Relaxed surfaces of Ti3SiC2 (P63/mmc)

Miller indices refer to the conventional cell with roughly a = 3.1 Å, c = 17.6 Å. A slab's termination, or an adsorbate's site, needn't be the most stable one. Unless it was free, the lattice is the bulk crystal's, which may come from another functional.

A (0001) slab with Si2 beyond the crystal's formula (C8Si6Ti12), relaxed in r2SCAN:
26
Lattice="3.0674 0 0 0 5.3129 0 0 0 32.3797" pbc="T T F"
Si 1.534 2.883 7.244
Si 0 4.741 7.314
Ti 0 1.826 9.3
Ti 1.534 4.441 9.461
C 1.534 0.932 10.436
C 0 3.554 10.52
Ti 0 0.044 11.777
Ti 1.534 2.675 11.767
C 1.534 4.461 13.047
C 0 1.8 13.051
Ti 1.534 0.917 14.159
Ti 0 3.575 14.155
Si 0 0.03 16.191
Si 1.534 2.686 16.189
Ti 1.534 0.918 18.225
Ti 0 3.574 18.22
C 0 1.805 19.333
C 1.534 4.456 19.328
Ti 0 0.019 20.613
Ti 1.534 2.7 20.603
C 1.534 0.897 21.86
C 0 3.588 21.943
Ti 0 1.784 22.919
Ti 1.534 4.482 23.079
Si 0 0.227 25.136
Si 1.534 2.085 25.066

A (0001) slab with Si4Ti2 beyond the crystal's formula (C8Si8Ti14), relaxed in r2SCAN:
30
Lattice="3.0674 0 0 0 5.3129 0 0 0 41.2196" pbc="T T F"
Si 1.59 0.917 9.711
Si 0.056 2.765 9.792
Ti 0.057 5.206 11.764
Ti 1.59 2.507 11.927
C 0.056 1.619 13.042
C 1.59 4.307 12.957
Ti 1.589 0.734 14.172
Ti 0.056 3.428 14.17
Si 1.588 2.527 16.19
Si 0.053 5.169 16.196
Ti 1.586 0.749 18.218
Ti 0.052 3.404 18.221
C 0.051 1.632 19.328
C 1.585 4.29 19.327
Ti 1.584 2.518 20.609
Ti 0.051 5.174 20.609
C 1.584 0.747 21.891
C 0.05 3.403 21.89
Ti 0.05 1.632 23
Ti 1.583 4.288 22.998
Si 1.583 2.521 25.026
Si 0.046 5.17 25.023
Ti 0.046 1.627 27.043
Ti 1.579 4.298 27.051
C 1.579 0.748 28.201
C 0.045 3.404 28.22
Ti 1.578 2.533 29.34
Ti 0.045 5.183 29.405
Si 1.584 1.097 31.506
Si 1.588 4.066 31.466

A (0001) slab with C2Ti3 beyond the crystal's formula (C6Si2Ti9), relaxed in r2SCAN:
17
Lattice="3.0674 0 0 -1.5337 2.6565 0 0 0 37.1508" pbc="T T F"
Ti 1.534 0.885 7.384
C 0 1.771 8.411
Ti 0 0 9.747
C 1.534 0.885 11.012
Ti 0 1.771 12.114
Si 0 0 14.157
Ti 0 1.771 16.187
C 1.534 0.885 17.294
Ti 0 0 18.575
C 0 1.771 19.857
Ti 1.534 0.885 20.964
Si 0 0 22.994
Ti 1.534 0.885 25.037
C 0 1.771 26.139
Ti 0 0 27.404
C 1.534 0.885 28.74
Ti 0 1.771 29.767

A (0001) slab with Ti beyond the crystal's formula (C4Si2Ti7), relaxed in r2SCAN:
13
Lattice="3.0674 0 0 -1.5337 2.6565 0 0 0 32.3797" pbc="T T F"
Ti 0 0 7.44
C 0 1.771 8.538
Ti 1.534 0.885 9.733
Si 0 0 11.771
Ti 1.534 0.885 13.798
C 0 1.771 14.909
Ti 0 0 16.19
C 1.534 0.885 17.471
Ti 0 1.771 18.582
Si 0 0 20.609
Ti 0 1.771 22.647
C 1.534 0.885 23.842
Ti 0 0 24.94
